Relaxed structures: C2/c ZnSiO3(110) on Pnma MoO3(100)

2 cells of ZnSiO3(110) on 5 of MoO3(100), with [001] along [011]; the film is strained by +4.3% and +1.5% in the plane and −1.7% along its normal. The learned potential PET-MAD placed the film on the substrate, for up to three pairs of terminations. DFT then relaxed up to 6 Å on each side of the interface, with the rest of the substrate held and the rest of the film rigid, and the same atoms of each slab alone.

The interface (30 Mo, 162 O, 24 Si and 24 Zn atoms), relaxed in r2SCAN+rVV10:
240
Lattice="3.6869 3.9015 0 -11.0606 7.8029 0 0 0 53.76" pbc="T T F"
O -2.768 4.014 6.98
O 0.919 4.014 6.98
O -10.141 7.915 6.98
O -6.454 7.915 6.98
O -2.768 7.915 6.98
Mo -2.768 4.184 8.636
Mo 0.919 4.184 8.636
Mo -10.141 8.085 8.636
Mo -6.454 8.085 8.636
Mo -2.767 8.085 8.636
O -2.769 2.015 8.852
O 0.918 2.015 8.852
O -6.456 5.917 8.852
O -2.769 5.917 8.852
O -6.456 9.818 8.852
O -4.612 3.886 9.177
O -0.925 3.886 9.177
O 2.762 3.886 9.177
O -8.299 7.788 9.177
O -4.612 7.788 9.177
O -2.769 3.903 11.014
O 0.917 3.903 11.014
O -10.143 7.804 11.014
O -6.456 7.804 11.014
O -2.769 7.804 11.014
O -0.927 1.88 11.314
O -4.614 5.781 11.314
O -0.927 5.781 11.314
O -8.3 9.682 11.314
O -4.614 9.682 11.314
Mo -4.61 3.609 11.542
Mo -0.923 3.609 11.542
Mo 2.764 3.609 11.542
Mo -8.297 7.511 11.542
Mo -4.61 7.511 11.542
O -4.609 3.767 13.207
O -0.922 3.767 13.207
O 2.765 3.767 13.207
O -8.296 7.669 13.207
O -4.609 7.669 13.207
O 0.922 1.817 13.801
O -6.452 5.718 13.801
O -2.765 5.718 13.801
O 0.922 5.718 13.801
O -6.452 9.62 13.801
Mo 0.922 1.651 15.467
Mo -6.452 5.553 15.467
Mo -2.765 5.553 15.467
Mo 0.922 5.553 15.467
Mo -6.452 9.454 15.467
O -2.765 3.819 15.69
O 0.922 3.819 15.69
O -10.139 7.721 15.69
O -6.452 7.721 15.69
O -2.765 7.721 15.69
O -0.922 1.95 15.998
O -8.295 5.852 15.998
O -4.609 5.852 15.998
O -0.922 5.852 15.998
O -8.296 9.753 15.998
O -2.765 1.951 17.818
O 0.922 1.951 17.818
O -6.452 5.853 17.818
O -2.765 5.853 17.818
O -6.452 9.754 17.818
O -4.609 3.984 18.126
O -0.922 3.984 18.126
O 2.765 3.984 18.126
O -8.296 7.885 18.126
O -4.609 7.885 18.126
Mo -0.922 2.25 18.349
Mo -8.296 6.152 18.349
Mo -4.609 6.152 18.349
Mo -0.922 6.152 18.349
Mo -8.296 10.053 18.349
O -0.922 2.085 20.015
O -8.295 5.986 20.015
O -4.609 5.986 20.015
O -0.922 5.986 20.015
O -8.296 9.888 20.015
O -2.765 4.035 20.609
O 0.922 4.035 20.609
O -10.139 7.937 20.609
O -6.452 7.937 20.609
O -2.765 7.937 20.609
Mo -2.752 4.203 22.271
Mo 0.9 4.203 22.273
Mo -10.162 8.108 22.269
Mo -6.459 8.107 22.264
Mo -2.741 8.117 22.273
O -2.78 2.032 22.513
O 0.887 2.035 22.493
O -6.424 5.944 22.491
O -2.74 5.932 22.494
O -6.475 9.834 22.484
O -4.574 3.912 22.832
O 2.73 3.907 22.794
O -8.309 7.806 22.767
O -4.604 7.822 22.78
O -0.933 3.901 22.854
O -2.723 7.826 24.498
O -10.201 7.778 24.552
O 0.922 3.906 24.678
O -6.461 7.831 24.677
O -2.764 3.912 24.783
O -8.368 9.642 24.768
O -4.596 9.694 24.79
O -4.583 5.821 24.937
O -0.913 1.848 25.113
Mo 2.753 3.539 25.14
O -0.938 5.83 25.121
Mo -8.324 7.505 25.099
Mo -4.581 7.566 25.082
Mo -4.636 3.667 25.211
Mo -0.919 3.593 25.282
O -8.562 7.59 26.74
O -4.28 7.882 26.683
O 2.877 3.428 26.824
O -4.929 4.026 26.844
O -0.765 3.786 26.925
O -3.091 2.681 28.079
O -6.716 8.74 28.107
Zn -7.563 10.352 28.701
Zn -3.941 4.254 28.758
O -1.03 1.053 28.904
O -4.83 6.813 28.902
Si -2.375 1.873 29.258
Si -6.006 7.871 29.252
O -2.427 5.336 29.376
O -9.741 7.42 29.421
Zn 0.596 1.398 29.71
Zn -3.174 7.107 29.691
O 0.191 4.755 29.945
O -7.143 7.038 30.121
O -5.24 4.125 30.238
O -8.828 10.061 30.219
O -5.285 8.949 30.299
O -1.889 3.001 30.4
Si -1.384 4.565 30.366
Si -8.703 6.653 30.396
Si 2.135 2.782 31.761
O 2.58 4.35 31.825
Si -5.24 4.736 31.757
O -4.681 6.284 31.77
O -1.502 5.139 31.879
O -8.947 7.13 31.926
O 0.528 2.574 32.073
O -3.138 8.513 32.179
Zn 0.039 5.891 32.73
Zn -7.348 7.832 32.725
Si -4.219 7.464 32.839
Si -0.55 1.604 32.852
O -4.327 3.933 32.859
O -8.03 9.784 32.875
O -1.857 2.435 33.333
O -5.555 8.262 33.29
Zn -2.444 4.445 33.564
Zn -6.13 10.297 33.564
O 0.327 0.86 34.008
O -3.36 6.712 34.008
O -0.784 5.218 34.436
O -8.158 7.169 34.436
Zn -1.701 7.484 34.879
Zn -9.074 9.435 34.879
O 1.41 3.649 35.139
O -5.964 5.599 35.139
O -3.482 4.106 35.515
O -7.169 9.959 35.515
Si 0.085 4.474 35.603
Si -7.288 6.425 35.603
Zn 3.219 4.094 35.712
Zn -4.155 6.045 35.712
O -0.995 3.472 36.328
O -4.682 9.324 36.328
O 0.622 5.645 36.624
O -2.587 6.784 36.603
O -6.752 7.596 36.624
O -9.96 8.735 36.603
Si -2.603 3.313 36.654
Si -6.29 9.165 36.654
Si 0.908 1.499 38.103
O 1.366 3.069 38.135
O -6.007 5.02 38.135
Si -2.779 7.351 38.103
O -2.796 3.88 38.155
O -6.483 9.732 38.155
O -0.699 1.339 38.431
O -4.386 7.191 38.431
Zn -1.227 4.618 39.047
Zn -8.601 6.569 39.047
Si 1.905 4.239 39.155
Si -5.468 6.19 39.155
O -1.898 6.559 39.244
O -9.272 8.51 39.244
O 0.581 5.065 39.62
O -6.792 7.015 39.62
Zn -3.682 3.179 39.878
Zn -7.369 9.031 39.878
O 2.775 3.495 40.322
O -4.598 5.446 40.322
O -2.023 3.952 40.75
O -5.71 9.804 40.75
Zn -2.939 6.218 41.193
Zn -10.313 8.169 41.193
O 0.171 2.382 41.454
O -3.515 8.235 41.454
Si -1.161 3.185 41.907
O -1.045 6.719 41.894
O -8.418 8.67 41.894
Si -4.848 9.038 41.907
Zn 1.955 2.829 42.03
Zn -5.418 4.78 42.03
O -2.235 2.139 42.573
O -5.922 7.991 42.573
O -3.886 5.541 42.86
O -7.573 11.393 42.86
O -0.677 4.35 42.975
Si -0.13 5.898 42.981
O -8.05 6.301 42.975
Si -7.504 7.849 42.981
Si 3.308 4.076 44.399
Si -4.066 6.027 44.399
O -0.011 1.767 44.494
O -0.129 6.461 44.514
O -3.698 7.619 44.494
O -7.503 8.411 44.514
O 1.741 3.798 44.766
O -5.633 5.749 44.766
Zn -2.211 3.448 45.141
Zn -5.898 9.3 45.141
O -2.996 5.225 45.328
O -6.683 11.077 45.328
Si 0.662 2.842 45.598
Si -6.712 4.792 45.598
Zn -1.491 6.285 45.898
Zn -8.864 8.236 45.898
O -0.609 3.758 46.039
O -7.983 5.708 46.039
O 1.489 1.982 46.662
O -2.198 7.835 46.662

The strained slab of C2/c ZnSiO3(110) alone (72 O, 24 Si and 24 Zn atoms), relaxed in r2SCAN+rVV10:
120
Lattice="3.6869 3.9015 0 -11.0606 7.8029 0 0 0 32" pbc="T T F"
O -3.165 2.754 6.699
O -6.956 8.754 6.775
O -1.096 0.961 7.386
O -4.838 6.988 7.363
Zn -3.896 4.259 7.511
Zn -7.647 10.35 7.471
Si -2.371 1.894 7.789
Si -6.116 7.882 7.82
O -2.438 5.395 8.069
O -9.779 7.425 8.065
Zn 0.501 1.375 8.29
Zn -3.23 7.179 8.255
O 0.211 4.859 8.6
O -7.17 6.886 8.645
O 2.078 2.283 8.895
O -1.715 2.993 8.888
O -5.292 4.179 8.857
Si -1.352 4.593 8.988
Si -8.737 6.615 9.011
O -5.455 8.934 8.951
Si 2.079 2.831 10.43
O 2.62 4.382 10.428
Si -5.289 4.754 10.392
O -4.739 6.302 10.408
O -1.517 5.088 10.523
O -8.922 7.11 10.547
O 0.493 2.694 10.839
O -3.185 8.512 10.8
Zn -0.001 5.876 11.37
Zn -7.374 7.847 11.367
Si -0.573 1.635 11.501
O -4.367 3.933 11.474
Si -4.257 7.469 11.479
O -8.063 9.81 11.509
O -5.588 8.267 11.947
O -1.911 2.426 11.965
Zn -2.476 4.445 12.2
Zn -6.163 10.297 12.2
O 0.295 0.86 12.643
O -3.392 6.712 12.643
O -0.817 5.218 13.072
O -8.19 7.169 13.072
Zn -1.733 7.484 13.515
Zn -9.106 9.435 13.515
O 1.378 3.649 13.775
O -5.996 5.599 13.775
O -3.514 4.106 14.151
Si 0.053 4.474 14.239
Si -7.321 6.425 14.239
O -7.201 9.958 14.151
Zn 3.187 4.094 14.347
Zn -4.187 6.045 14.347
O -1.028 3.472 14.964
O -4.714 9.324 14.964
O -2.619 6.784 15.239
O -9.993 8.735 15.239
Si -2.635 3.312 15.29
O 0.589 5.645 15.259
O -6.784 7.596 15.259
Si -6.322 9.165 15.29
Si 0.876 1.499 16.739
Si -2.811 7.351 16.739
O 1.334 3.069 16.771
O -2.828 3.88 16.791
O -6.04 5.02 16.771
O -6.515 9.732 16.791
O -0.732 1.339 17.067
O -4.418 7.191 17.067
Zn -1.26 4.618 17.683
Zn -8.633 6.569 17.683
Si 1.873 4.239 17.791
Si -5.501 6.19 17.791
O -1.93 6.559 17.88
O -9.304 8.51 17.88
O 0.549 5.064 18.256
O -6.825 7.015 18.256
Zn -3.714 3.179 18.514
Zn -7.401 9.031 18.514
O 2.743 3.495 18.958
O -4.631 5.446 18.958
O -2.055 3.952 19.386
O -5.742 9.804 19.386
Zn -2.971 6.218 19.829
Zn -10.345 8.168 19.829
O 0.139 2.382 20.09
O -3.548 8.235 20.09
Si -1.193 3.185 20.543
O -1.077 6.719 20.53
O -8.45 8.67 20.53
Si -4.88 9.037 20.543
Zn 1.923 2.829 20.666
Zn -5.45 4.78 20.666
O -2.267 2.139 21.209
O -5.954 7.991 21.209
O -3.919 5.541 21.496
O -7.606 11.393 21.496
O -0.709 4.35 21.611
Si -0.162 5.898 21.617
O -8.083 6.301 21.611
Si -7.536 7.848 21.617
Si 3.276 4.076 23.035
Si -4.098 6.027 23.035
O -0.043 1.767 23.13
O -0.161 6.46 23.15
O -3.73 7.619 23.13
O -7.535 8.411 23.15
O 1.708 3.798 23.402
O -5.665 5.749 23.402
Zn -2.243 3.448 23.777
Zn -5.93 9.3 23.777
O -3.028 5.225 23.964
O -6.715 11.077 23.964
Si 0.63 2.842 24.234
Si -6.744 4.792 24.234
Zn -1.523 6.285 24.534
Zn -8.897 8.236 24.534
O -0.641 3.757 24.675
O -8.015 5.708 24.675
O 1.457 1.982 25.298
O -2.23 7.834 25.298
